Relaxed structures: amorphous Ta66Ti19Zr15 oxide

A learned potential made each cell by melting and quenching, and DFT then relaxed it at 0 K.

A cell of the glass, with its volume free (O70Ta20Ti6Zr4), relaxed in r2SCAN+rVV10:
100
Lattice="11.013 0 0 0 11.013 0 0 0 11.013" pbc="T T T"
Ta 6.122 2.479 0.015
O 10.138 3.018 0.201
O 8.77 5.468 0.317
O 1.991 8.477 0.605
O 1.167 1.345 0.945
Ta 1.823 10.395 0.935
O 5.77 6.82 1.018
Ta 4.471 5.515 1.116
O 5.408 1.079 1.345
O 1.092 5.885 1.261
O 7.485 2.772 1.397
Zr 1.153 3.411 1.389
Ta 8.927 4.011 1.381
Ta 6.626 8.604 1.372
O 9.657 0.883 1.718
O 3.007 4.061 1.706
O 7.689 10.201 1.668
O 0.308 9.844 2.049
O 3.403 6.752 2.244
O 10.51 3.903 2.507
O 7.897 7.574 2.521
O 5.339 9.342 2.541
O 2.954 10.798 2.451
O 5.083 4.606 2.676
Ta 4.77 0.163 2.837
Ta 1.685 6.721 2.891
Ta 8.431 0.259 3.031
O 10.64 7.368 3.109
O 8.327 4.854 3.196
O 1.865 2.51 3.33
Ta 3.624 3.63 3.618
O 4.397 1.932 3.673
Ta 8.954 6.621 3.701
O 1.825 8.419 3.85
O 6.631 0.403 3.898
O 8.711 1.993 3.928
O 1.945 5.163 3.927
Ta 0.153 9.358 3.87
O 9.166 9.846 3.97
O 0.374 0.144 4.418
Ti 9.23 3.58 4.574
O 10.233 5.383 4.914
O 4.688 10.234 4.913
Ta 1.416 1.585 5.078
O 4.594 4.35 5.137
O 10.917 3.016 5.165
O 8.133 7.237 5.248
O 2.763 0.446 5.58
O 2.464 3.349 5.617
O 10.652 8.466 5.576
Ta 0.876 4.715 5.697
Ta 5.975 0.263 5.807
O 1.438 6.496 6.036
O 8.263 3.795 6.074
O 5.398 1.97 6.297
O 7.587 10.35 6.439
Zr 8.879 8.565 6.536
Ti 3.369 9.884 6.543
Ta 4.308 3.6 6.86
O 3.593 8.072 6.871
O 1.435 9.537 6.881
O 0.86 1.493 6.962
Ti 0.872 7.771 7.138
O 4.975 10.574 7.328
O 0.667 4.374 7.537
O 3.623 5.306 7.517
O 8.096 1.742 7.645
O 5.944 4.126 7.745
O 10.218 7.448 7.804
O 9.854 10.241 7.827
Ta 7.718 3.678 7.937
O 3.123 2.766 8.141
O 7.847 8.002 8.204
Zr 0.844 11.005 8.246
Ta 8.234 0.064 8.374
O 2.896 10.776 8.361
O 8.747 5.084 8.545
Ta 3.818 6.896 8.492
Ti 1.422 3.172 8.739
O 1.842 7.35 8.773
O 5.686 6.617 8.92
O 6.676 10.2 8.931
O 4.463 8.69 9.117
O 0.275 1.766 9.303
Ti 6.397 8.254 9.409
Ta 4.587 10.608 9.433
Zr 9.075 6.771 9.608
O 5.35 1.334 9.694
O 7.446 3.013 9.786
O 8.822 0.482 10.118
O 1.545 3.866 10.352
O 3.373 6.223 10.436
O 10.795 7.21 10.385
O 0.481 10.525 10.355
Ti 1.527 6.985 10.724
O 7.72 7.938 10.709
O 3.316 10.786 10.824
O 5.693 9.452 10.931
Ta 10.407 1.102 10.999
O 5.12 4.009 10.993

A cell of the glass, with its volume free (O70Ta20Ti5Zr5), relaxed in r2SCAN+rVV10:
100
Lattice="11.1375 0 0 0 11.1375 0 0 0 11.1375" pbc="T T T"
Ta 4.88 0.841 0.053
O 0.884 5.07 0.113
Ti 5.285 8.379 0.095
Zr 7.609 3.074 0.204
O 5.916 10.106 0.215
O 5.527 2.782 0.33
O 3.537 8.373 0.309
O 8.588 9.277 0.292
O 9.472 4.077 0.581
Ta 9.531 8.015 1.204
O 5.973 7.457 1.443
O 7.291 4.826 1.652
O 1.603 7.297 1.742
O 4.732 0.623 1.957
O 10.212 6.09 1.98
O 8.327 2.382 2.105
O 10.72 9.16 2.267
O 7.962 10.517 2.506
O 8.208 7.707 2.607
Zr 9.233 4.207 2.665
Ta 6.742 6.272 2.706
Ta 0.95 5.845 2.76
O 10.763 0.987 2.872
O 2.08 10.848 2.988
O 2.58 4.951 3.06
O 5.013 5.72 3.12
Ta 8.749 0.85 3.233
O 0.035 4.018 3.182
Ta 3.513 1.114 3.317
O 2.048 2.369 3.514
Ta 0.328 10.41 3.555
O 4.573 2.784 3.659
O 8.095 5.251 3.939
O 5.99 9.396 4.088
Ta 4.055 4.472 4.184
Zr 7.959 9.11 4.164
O 0.686 6.659 4.355
O 9.608 10.504 4.418
Ta 0.415 2.397 4.492
O 7.445 1.001 4.614
O 9.528 2.41 4.576
O 6.713 7.122 4.754
O 3.907 0.442 4.937
O 9.401 7.735 4.983
O 3.454 8.762 5.094
O 0.883 9.249 5.065
O 0.885 0.667 5.225
O 5.558 4.914 5.453
Ta 5.211 8.553 5.613
Ta 10.995 7.778 5.841
O 0.559 3.582 5.911
O 3.129 4.75 5.857
Ta 7.457 5.549 5.856
O 7.492 3.639 6.025
Zr 2.579 10.391 6.07
Ta 8.089 1.922 6.158
O 9.355 5.348 6.277
O 7.474 9.235 6.287
O 4.837 7.047 6.743
O 4.841 9.948 6.868
Ti 4.429 5.275 7.023
O 0.427 6.375 7.019
O 9.069 0.438 7.121
O 6.523 1.344 7.054
O 10.252 8.977 7.176
Ta 10.754 4.638 7.32
O 9.66 2.812 7.386
O 3.342 0.847 7.547
O 7.184 6.018 7.652
O 5.238 3.737 7.757
Ta 8.576 9.626 7.762
O 1.949 9.833 7.813
Ta 5.152 0.359 7.972
O 1.22 4.163 8.466
Ta 9.915 1.366 8.736
O 8.297 8.121 8.846
O 6.868 10.47 8.762
O 3.944 5.409 8.921
O 0.593 1.255 9.049
O 9.949 5.162 9.084
Zr 2.23 0.031 9.326
O 5.211 1.828 9.344
Ti 7.467 6.579 9.444
O 9.288 10.777 9.432
Ta 5.033 3.789 9.63
O 4.336 10.666 9.576
O 2.013 6.955 9.668
Ta 2.145 5.006 9.804
O 5.939 7.393 9.842
O 8.973 2.365 9.937
O 6.748 4.588 10.027
Ti 7.605 10.552 10.499
O 3.311 3.773 10.604
O 1.358 9.848 10.625
Ti 10.187 5.51 10.852
O 3.067 1.077 11.028
O 8.57 6.589 11.048
O 10.875 7.511 11.017
O 7.222 1.015 11.129
Ta 1.67 8.09 11.104

A cell of the glass, with its volume free (O72Ta20Ti6Zr5), relaxed in r2SCAN+rVV10:
103
Lattice="11.1143 0 0 0 11.1143 0 0 0 11.1143" pbc="T T T"
O 3.304 3.258 0.121
O 5.882 3.323 0.082
O 5.647 0.053 0.384
O 10.647 9.983 0.472
O 8.94 3.217 0.717
O 0.633 5.112 0.97
O 8.16 9.866 1.072
O 6.884 5.913 1.163
Zr 10.532 6.878 1.272
Ta 5.176 6.625 1.448
O 5.893 8.607 1.515
O 3.863 1.297 1.557
Ta 4.785 2.978 1.648
O 3.11 7.466 1.598
O 4.433 4.894 1.74
O 10.636 1.474 1.876
Zr 10.726 3.594 1.967
Ta 10.968 10.845 2.102
O 1.602 3.189 2.25
O 9.046 7.852 2.374
O 1.697 10.708 2.424
Ti 7.451 9.031 2.492
O 6.325 2.77 2.735
O 9.853 5.454 2.667
O 0.762 7.619 2.712
Ta 2.984 0.827 3.163
O 4.703 6.946 3.336
Ta 2.474 7.297 3.413
O 3.801 2.766 3.521
O 7.244 10.501 3.525
O 9.879 10.566 3.596
Ti 8.835 6.596 3.802
O 7.16 7.604 3.925
O 2.271 5.5 3.971
O 4.22 10.853 3.955
O 8.851 2.215 4.128
Ta 2.137 3.551 4.088
O 0.053 3.61 4.175
O 7.661 5.191 4.162
O 1.795 1.573 4.452
O 2.843 8.728 4.505
Zr 6.926 3.235 4.598
O 5.318 4.524 4.641
Ta 8.443 0.27 4.688
Ta 5.91 6.257 4.782
O 9.702 7.33 5.256
O 6.851 1.27 5.436
Ta 10.132 2.891 5.635
Ti 4.112 9.85 5.552
O 4.395 6.932 5.761
O 8.558 10.038 5.944
O 2.533 3.664 6.012
O 5.76 9.304 6.031
O 10.096 1.078 6.099
O 8.579 3.778 6.211
O 0.063 9.827 6.368
O 4.241 0.439 6.467
O 6.76 5.965 6.556
Ta 9.772 8.621 6.656
O 6.255 3.241 6.844
O 0.102 3.746 6.912
O 1.868 6.286 6.905
O 3.217 9.086 7.032
Ta 5.708 1.32 7.196
Ta 3.623 6.994 7.444
Ta 1.778 4.487 7.521
O 8.068 8.242 7.622
Ti 11.044 0.034 7.722
Ta 7.422 4.644 7.673
O 6.865 0.032 7.843
Ta 6.473 9.156 7.849
O 3.867 5.196 8.037
O 10.778 7.643 7.961
O 8.964 5.659 8.234
O 5.307 7.7 8.193
O 1.591 10.901 8.506
O 10.619 1.646 8.602
O 9.819 10.113 8.589
O 4.925 2.104 8.73
Ti 2.978 9.788 8.782
O 2.578 7.894 8.938
O 4.811 10.127 8.946
O 2.374 3.407 9.004
O 8.373 3.335 9.228
O 0.571 5.14 9.19
O 6.353 4.903 9.256
Ta 10.294 6.429 9.312
Zr 4.431 3.807 9.583
O 7.063 9.324 9.868
Ta 9.684 2.265 10.093
O 9.509 7.987 10.377
O 8.888 0.653 10.466
O 2.873 5.599 10.481
Ta 8.974 9.797 10.457
Ti 1.674 4.059 10.809
O 0.744 7.347 10.84
O 4.748 7.27 10.82
Ta 2.631 7.424 10.816
O 3.259 9.425 10.758
O 0.233 2.87 10.928
O 9.396 5.658 10.923
Ta 5.313 9.6 10.877
Zr 7.638 4.503 11.002

A cell of the glass, with its volume free (O70Ta20Ti6Zr4), relaxed in r2SCAN+rVV10:
100
Lattice="11.0337 0 0 0 11.0337 0 0 0 11.0337" pbc="T T T"
O 9.099 3.751 0.116
O 4.052 8.152 0.364
Ti 2.441 4.163 0.544
O 0.614 4.518 0.461
O 9.777 6.548 0.721
O 10.379 1.528 0.931
O 7.295 10.518 0.86
O 1.654 0.345 1.111
Ta 8.413 5.377 1.059
O 3.604 2.976 1.42
O 5.306 0.647 1.691
O 8.871 8.841 1.652
Ta 3.335 1.202 1.846
O 1.739 7.808 1.772
Zr 10.79 8 1.862
Ti 3.367 8.383 2.023
O 7.104 6.359 2.058
O 2.482 5.097 2.244
Ta 0.072 0.567 2.414
Ti 7.73 9.82 2.649
O 3.409 10.144 2.622
O 8.926 4.416 2.684
O 9.031 0.254 2.79
O 5.818 9.116 2.773
O 0.164 9.819 2.84
O 1.648 1.631 3.115
O 4.037 7.155 3.262
O 6.901 2.68 3.502
O 10.286 6.807 3.486
O 4.134 1.396 3.639
Zr 6.147 7.155 3.605
Ta 5.03 10.785 3.688
O 6.885 0.153 3.892
Ta 3.181 5.348 3.899
O 10.468 1.682 4.01
Ta 8.411 1.603 4.119
O 5.147 5.079 4.053
O 7.881 8.544 4.097
O 0.189 4.178 4.281
Ta 9.656 5.259 4.255
O 7.608 5.79 4.624
O 2.741 3.623 4.707
Ta 6.678 4.076 4.747
Ta 1.161 2.596 4.788
O 1.972 6.275 4.966
O 8.62 3.447 5.196
O 4.269 10.366 5.339
O 5.958 7.655 5.605
O 8.256 0.964 5.771
O 1.741 0.982 5.913
Ta 7.663 8.31 6.05
O 2.287 8.525 6.019
O 9.647 8.073 6.119
O 9.566 5.522 6.205
O 5.974 3.423 6.283
O 0.135 2.763 6.498
Ta 2.737 10.231 6.522
O 3.5 5.512 6.913
Ta 2.004 6.762 6.886
O 7.38 9.892 6.948
Zr 9.562 3.87 7.434
O 0.567 5.661 7.364
O 0.98 10.287 7.488
O 5.986 1.12 7.607
O 7.855 7.165 7.601
Ta 7.867 0.568 7.705
O 9.776 0.612 7.659
Ta 0.567 1.193 7.711
Ta 9.976 7.033 7.661
O 3.804 9.774 7.924
O 7.991 2.691 8.007
O 0.719 7.868 8.11
Ta 5.913 2.889 8.289
O 6.129 4.928 8.376
O 2.337 1.306 8.494
O 4.147 3.466 8.496
O 3.018 7.156 8.613
Ta 4.238 5.448 8.678
O 9.229 5.482 8.725
O 9.657 8.729 8.827
O 10.761 2.833 8.89
O 5.334 7.098 9.164
Ti 7.183 6.397 9.285
Ti 0.425 9.381 9.262
O 7.8 0 9.54
O 0.313 0.288 9.618
Ta 4.017 8.636 9.571
O 2.266 9.574 9.917
O 5.415 9.909 9.892
O 6.121 2.13 10.098
Ti 2.116 0.652 10.206
O 7.577 7.837 10.302
O 3.361 5.133 10.361
Zr 8.666 9.38 10.627
O 7.13 5.264 10.676
O 1.733 2.498 10.754
Ta 10.751 3 10.81
Ta 5.911 0.403 10.876
O 3.856 0.689 10.899
O 10.753 9.131 11.017

A cell of the glass, with its volume free (O72Ta20Ti6Zr5), relaxed in r2SCAN+rVV10:
103
Lattice="11.1663 0 0 0 11.1663 0 0 0 11.1663" pbc="T T T"
Ta 0.62 4.152 0.175
Ti 10.106 6.944 0.204
Ta 5.424 2.448 0.421
O 6.464 0.843 0.478
O 0.325 8.463 0.521
O 1.554 10.946 0.544
O 1.286 2.267 0.721
O 0.675 6.078 0.845
Ti 3.385 10.802 0.854
O 3.815 1.488 1.115
O 3.233 6.733 1.24
Ta 10.732 10.194 1.233
O 10.351 3.737 1.308
O 5.765 6.263 1.427
O 2.259 4.23 1.499
O 8.863 9.978 1.462
Ta 6.971 10.256 1.512
O 2.798 9.037 1.68
O 4.967 10.08 1.662
Ta 1.502 7.575 1.811
O 9.533 7.044 1.91
O 5.318 3.526 1.954
Ta 3.959 4.967 2.05
Zr 4.641 8.061 2.189
O 7.814 4.582 2.284
O 6.747 8.463 2.313
O 10.895 0.356 2.451
Zr 7.72 6.527 2.483
Zr 2.33 2.296 2.614
Ti 9.292 3.679 2.764
O 0.237 8.968 2.903
O 6.999 0.018 3.166
O 2.941 0.369 3.378
O 8.996 2.022 3.396
O 4.337 6.312 3.442
O 1.764 6.729 3.484
O 0.649 2.44 3.558
O 3.402 3.786 3.575
O 10.181 4.703 3.975
O 4.218 8.645 4.13
Ti 10.529 1.261 4.163
O 7.527 6.394 4.466
O 9.372 10.6 4.627
O 1.973 9.001 4.802
Ta 11.117 9.433 4.818
Ta 3.404 10.398 4.785
Ta 3.062 7.047 4.902
Ta 7.461 10.676 4.931
O 0.562 0.031 4.995
O 9.767 8.012 5.169
O 5.264 10.82 5.211
O 4.148 2.089 5.41
O 1.587 3.932 5.484
O 7.431 8.956 5.637
O 10.256 2.427 5.733
Ti 3.347 3.789 5.668
Ta 10.883 4.135 5.666
O 3.894 5.532 5.741
O 1.457 6.651 6.027
Ta 8.258 7.202 5.968
O 7.306 0.912 6.102
O 9.523 5.549 6.316
Ti 5.47 1.389 6.388
O 2.902 10.819 6.581
O 3.463 7.991 6.662
O 0.268 9.13 6.766
O 6.326 7.063 6.954
O 6.148 3.002 7.058
O 3.364 3.554 7.548
Ta 1.394 7.868 7.485
O 0.031 4.312 7.621
O 4.901 0.597 7.97
O 8.681 7.057 7.998
Ta 4.861 7.481 7.953
Ta 9.982 5.493 8.335
O 4.903 9.313 8.434
O 7.582 9.874 8.432
O 8.491 4.213 8.519
O 0.229 6.896 8.52
Ta 3.227 10.662 8.453
O 3.537 6.222 8.643
Ta 6.934 3.252 8.735
O 2.279 9.064 8.77
O 1.899 0.742 9.033
O 5.731 4.864 8.961
O 7.337 1.487 9.157
Ta 3.685 4.355 9.171
Zr 6.286 10.955 9.402
Zr 7.813 8.238 9.492
O 5.894 7.209 9.73
O 4.739 2.617 9.803
O 11.043 2.803 9.979
O 2.019 4.307 9.962
O 10.325 5.33 10.276
O 9.541 8.323 10.339
O 4.081 10.79 10.329
Ta 0.661 1.187 10.419
O 10.383 0.043 10.742
O 6.894 3.695 10.834
Ta 6.265 5.6 10.79
O 6.799 9.533 10.85
O 7.969 6.396 11.084
O 4.437 4.754 11.162

A cell of the glass, with its volume free (O70Ta20Ti6Zr4), relaxed in r2SCAN+rVV10:
100
Lattice="10.8559 0 0 0 10.8559 0 0 0 10.8559" pbc="T T T"
Ta 3.784 10.504 0.045
O 10.374 2.66 0.054
Zr 3.389 4.587 0.065
Ta 10.229 7.069 0.091
O 2.135 3.129 0.153
O 3.925 6.834 0.189
O 9.222 8.959 0.325
O 6.125 1.689 0.83
O 6.046 5.671 0.819
O 6.778 7.945 0.767
O 2.615 9.256 0.8
Ta 0.579 3.809 1.075
Ta 6.328 3.501 1.183
O 1.811 5.495 1.184
Ta 2.324 7.443 1.156
Ti 7.402 9.729 1.158
O 5.556 10.092 1.264
O 3.722 0.895 1.476
O 9.154 6.527 1.713
O 0.401 7.801 1.688
O 4.403 3.834 1.967
Ta 7.23 6.515 2.134
Ta 5.36 0.833 2.52
O 7.468 0.121 2.598
O 10.303 4.11 2.595
O 7.339 4.605 2.654
O 8.075 8.509 2.718
O 1.728 3.242 2.762
O 2.956 7.648 2.869
O 6.449 2.445 2.994
Ti 10.075 7.686 3.232
O 10.584 1.527 3.374
O 6.166 6.901 3.577
Ta 3.532 3.631 3.799
O 10.044 9.51 3.752
O 5.141 10.296 3.871
O 3.999 1.589 3.954
O 2.91 5.407 3.996
Ti 8.148 9.963 3.984
O 1.848 10.607 3.966
Ta 0.285 3.276 4.154
O 0.662 7.346 4.253
Ta 7.086 3.569 4.504
O 8.907 6.713 4.458
Ti 2.413 7.022 4.549
Ta 0.071 0.214 4.706
O 5.137 3.992 4.674
Ta 3.48 10.688 4.832
O 8.999 3.574 4.978
O 8.974 0.273 5.227
O 2.206 3.18 5.224
O 0.163 4.886 5.178
Ti 7.061 7.333 5.184
O 7.171 9.124 5.215
O 3.447 8.644 5.269
O 6.871 2.049 5.532
O 7.233 5.185 5.612
O 0.215 1.929 5.762
Ta 9.398 5.484 6.082
O 5.526 6.911 6.174
O 0.527 10.107 6.31
O 2.706 6.513 6.49
O 2.99 0.192 6.576
Zr 8.198 1.266 6.848
O 7.998 7.018 6.847
Ta 3.971 7.987 7.043
Ti 1.572 2.78 7.072
O 10.617 6.533 7.071
O 5.13 9.527 7.266
Ta 6.604 5.776 7.549
O 5.897 3.992 7.658
O 8.61 4.72 7.715
O 3.398 2.686 7.804
O 0.791 4.17 7.835
O 7.984 10.274 7.794
O 6.348 1.26 7.857
O 2.427 8.539 8.018
Ta 1.4 10.42 8.018
O 1.007 1.38 8.089
Zr 1.452 6.252 8.154
O 9.111 2.106 8.311
O 4.888 6.793 8.409
Ta 5.03 2.561 8.574
Ta 6.115 10.265 8.708
O 10.602 9.822 8.835
O 6.968 8.418 9.02
O 2.8 5.243 9.167
O 9.362 7.356 9.292
Ta 8.858 9.208 9.277
O 6.969 5.934 9.407
Zr 9.263 3.638 9.526
O 4.869 0.747 9.567
O 2.458 10.763 9.598
O 4.868 9.1 9.918
O 1.101 7.298 10.147
O 5.066 3.53 10.226
Ta 5.708 7.175 10.184
O 7.523 10.487 10.278
O 10.423 5.153 10.625
O 7.745 3.641 10.784
